Relaxed structures: BeV2O6

The amount of N in BeV2O6 was varied, by putting it in place of one O atom (site 3 of 3) in cells of 54, 36 and 18 atoms. In each cell the atoms and the lattice relaxed.

BeV2O6 (C2), relaxed in PBEsol:
{"group": "C2", "cell": {"a": 9.257, "b": 3.635, "c": 6.379, "beta": 91.24}, "sites": [["Be", "2a", 0, 0.9991, 0], ["O", "4c", 0.0881, 0.7715, 0.8231], ["O", "4c", 0.1221, 0.2303, 0.133], ["O", "4c", 0.2482, 0.2499, 0.6117], ["V", "4c", 0.2416, 0.7493, 0.6964]]}

N substituting for O (site 3 of 3) in BeV2O6 (C2), 2.78% N, spin-polarized, relaxed in r2SCAN:
54
Lattice="9.1806 -0.0047 -0.1564 -4.4344 5.5069 -6.2184 4.429 5.5024 6.2185" pbc="T T T"
O 4.031 4.674 -5.153
O -0.577 6.502 -5.087
V 2.542 4.579 -4.435
V -2.051 6.417 -4.346
O 2.433 6.427 -3.887
O -2.131 4.588 -3.82
O 6.893 2.747 -2.553
O 6.876 6.419 -2.555
O 2.294 8.28 -2.493
N 2.304 4.583 -2.428
V 6.798 4.576 -2.031
V 6.794 8.249 -2.028
V 2.205 2.702 -1.926
V 2.204 6.464 -1.929
O 5.324 4.655 -1.287
O 5.323 8.346 -1.287
O 0.715 2.855 -1.215
O 0.728 6.519 -1.189
O 8.008 0.833 -0.898
O 7.988 4.525 -0.894
O 7.982 8.189 -0.888
O 3.41 2.657 -0.803
O 3.431 6.349 -0.833
O 3.406 10.028 -0.829
Be 9.171 3.669 -0.158
Be 4.6 1.811 -0.075
Be 4.593 5.49 -0.081
Be 9.162 7.337 -0.147
Be 4.583 9.173 -0.083
Be 0.003 10.994 0.006
O 5.769 6.354 0.646
O 1.197 0.849 0.73
O 5.773 2.676 0.65
O 1.171 4.517 0.75
O 5.749 10.016 0.676
O 1.167 8.188 0.751
O 8.439 2.823 1.034
O 8.436 6.501 1.045
O 3.845 4.668 1.114
O 3.832 8.329 1.104
V 6.968 2.747 1.78
V 6.963 6.407 1.782
V 2.377 4.579 1.869
V 2.373 8.247 1.872
O 6.881 4.583 2.299
O 6.883 8.246 2.333
O 2.299 2.752 2.4
O 2.296 6.421 2.4
O 11.321 4.58 3.657
O 6.713 6.396 3.724
V 11.24 6.406 4.191
V 6.639 4.579 4.264
O 9.77 6.491 4.94
O 5.175 4.656 5.024

N substituting for O (site 3 of 3) in BeV2O6 (C2), 4.17% N, spin-polarized, relaxed in r2SCAN:
36
Lattice="-0.0058 7.353 -0.0002 0.1657 -3.6763 -6.2886 -9.1933 0.0074 0.1626" pbc="T T T"
Be -4.441 1.836 -6.199
Be -9.025 3.673 -6.115
O -3.261 -0.985 -5.476
O -3.266 2.696 -5.472
O -7.846 -2.814 -5.379
O -7.843 0.846 -5.383
O -0.584 -0.836 -5.103
O -0.556 2.832 -5.079
O -5.18 -2.666 -5.018
O -5.178 1.004 -5.005
V -2.055 -0.926 -4.358
V -2.045 2.75 -4.358
V -6.646 0.914 -4.254
V -6.649 4.594 -4.257
O -2.135 0.92 -3.815
O -2.144 4.597 -3.816
O -6.717 -0.913 -3.727
O -6.722 2.765 -3.733
O -2.302 -0.916 -2.423
N -2.285 2.755 -2.355
O -6.903 0.927 -2.312
O -6.915 4.602 -2.313
V -2.386 4.63 -1.852
V -6.978 -0.923 -1.785
V -2.386 0.882 -1.849
V -6.987 2.755 -1.791
O -3.878 1.026 -1.14
O -3.862 4.682 -1.107
O -8.458 2.837 -1.042
O -8.448 6.527 -1.029
O -1.157 4.529 -0.754
O -1.186 0.832 -0.718
O -5.79 2.702 -0.662
O -5.782 6.366 -0.662
Be -4.609 1.843 0.072
Be -9.188 3.673 0.161

N substituting for O (site 3 of 3) in BeV2O6 (C2), 4.17% N, spin-polarized, relaxed in PBEsol:
36
Lattice="-0.0076 7.3017 0.0002 0.0875 -3.6511 -6.3745 -9.3057 0.0096 0.0463" pbc="T T T"
Be 0.078 3.646 -6.368
Be -4.577 1.829 -6.338
O -3.468 -0.995 -5.495
O -8.102 0.842 -5.47
O -3.499 2.689 -5.476
O -8.133 -2.802 -5.448
O -5.448 -2.642 -5.252
O -0.774 -0.82 -5.271
O -0.768 2.798 -5.265
O -5.423 0.989 -5.225
V -2.2 -0.912 -4.443
V -6.849 0.916 -4.398
V -2.206 2.738 -4.44
V -6.869 4.57 -4.4
O -6.916 -0.906 -3.861
O -2.273 0.914 -3.895
O -6.91 2.745 -3.868
O -2.254 4.565 -3.893
O -2.304 -0.91 -2.495
O -6.943 0.92 -2.435
N -2.318 2.737 -2.429
O -6.986 4.57 -2.439
V -7.021 -0.908 -1.9
V -2.379 0.891 -1.912
V -7.018 2.743 -1.905
V -2.362 4.586 -1.914
O -3.832 1.01 -1.117
O -8.436 2.801 -1.06
O -3.777 4.656 -1.057
O -8.45 6.494 -1.067
O -1.054 4.476 -0.903
O -1.122 0.834 -0.838
O -5.753 2.695 -0.847
O -5.769 6.306 -0.838
Be -4.667 1.836 0.016
Be -9.288 3.65 0.043

N substituting for O (site 3 of 3) in BeV2O6 (C2), 4.17% N, spin-polarized, relaxed in HSE06:
36
Lattice="-0.0063 7.3477 0.0001 0.0468 -3.674 -6.3532 -9.3061 0.008 -0.0128" pbc="T T T"
Be -9.261 3.678 -6.354
Be -4.614 1.843 -6.349
O -8.246 -2.823 -5.387
O -3.59 -1.007 -5.404
O -8.224 0.832 -5.406
O -3.608 2.695 -5.392
O -5.582 -2.66 -5.336
O -0.919 -0.823 -5.337
O -5.562 1.005 -5.316
O -0.892 2.821 -5.314
V -2.278 -0.917 -4.44
V -6.925 0.922 -4.423
V -2.276 2.757 -4.441
V -6.939 4.599 -4.423
O -6.942 -0.912 -3.889
O -2.304 0.921 -3.89
O -6.95 2.762 -3.897
O -2.29 4.594 -3.89
O -2.317 -0.916 -2.501
O -6.956 0.925 -2.477
O -6.988 4.598 -2.477
N -2.314 2.757 -2.432
V -6.983 -0.913 -1.944
V -2.344 0.881 -1.922
V -6.991 2.761 -1.95
V -2.327 4.633 -1.923
O -3.733 1.019 -1.067
O -5.684 2.697 -0.974
O -8.35 2.827 -1.049
O -0.985 4.506 -0.996
O -3.682 4.689 -1.012
O -5.682 6.34 -0.974
O -8.345 6.534 -1.04
O -1.04 0.821 -0.939
Be -4.67 1.846 -0.013
Be -9.296 3.677 -0.019

N substituting for O (site 3 of 3) in BeV2O6 (C2), 8.33% N, spin-polarized, relaxed in r2SCAN:
18
Lattice="-4.615 1.8557 0.0754 4.6034 5.537 -0.0754 0.1605 -3.6963 -6.2824" pbc="T T T"
Be 0.155 -0.002 -6.281
Be 0.148 3.687 -6.277
O -3.287 -0.992 -5.462
O 1.328 0.854 -5.538
O -0.576 -0.841 -5.088
O -0.609 2.855 -5.098
V -2.06 -0.93 -4.356
V 2.538 0.911 -4.424
O 2.466 2.768 -3.89
O -2.157 0.927 -3.816
O -2.319 2.777 -2.417
N 2.31 4.613 -2.43
V -2.39 0.958 -1.857
V 2.216 2.732 -1.929
O 0.728 2.879 -1.211
O -3.865 1.007 -1.108
O -1.157 0.85 -0.764
O -1.195 4.544 -0.728

N substituting for O (site 3 of 3) in BeV2O6 (C2), 8.33% N, spin-polarized, relaxed in PBEsol:
18
Lattice="-4.6754 1.8432 0.0209 4.6596 5.4897 -0.0205 0.0889 -3.6669 -6.364" pbc="T T T"
Be 0.081 3.656 -6.356
O -3.506 -0.977 -5.466
O 1.171 0.836 -5.49
O -0.776 -0.842 -5.263
O -0.807 2.836 -5.266
V -2.211 -0.914 -4.434
V 2.448 0.909 -4.448
O -2.271 0.92 -3.889
O 2.396 2.744 -3.909
O -2.333 2.755 -2.482
N 2.345 4.575 -2.446
V -2.364 0.938 -1.914
V 2.281 2.724 -1.933
O 0.831 2.861 -1.134
O -3.773 0.988 -1.046
O -1.049 0.824 -0.912
O -1.132 4.516 -0.843
Be -0.015 3.674 0
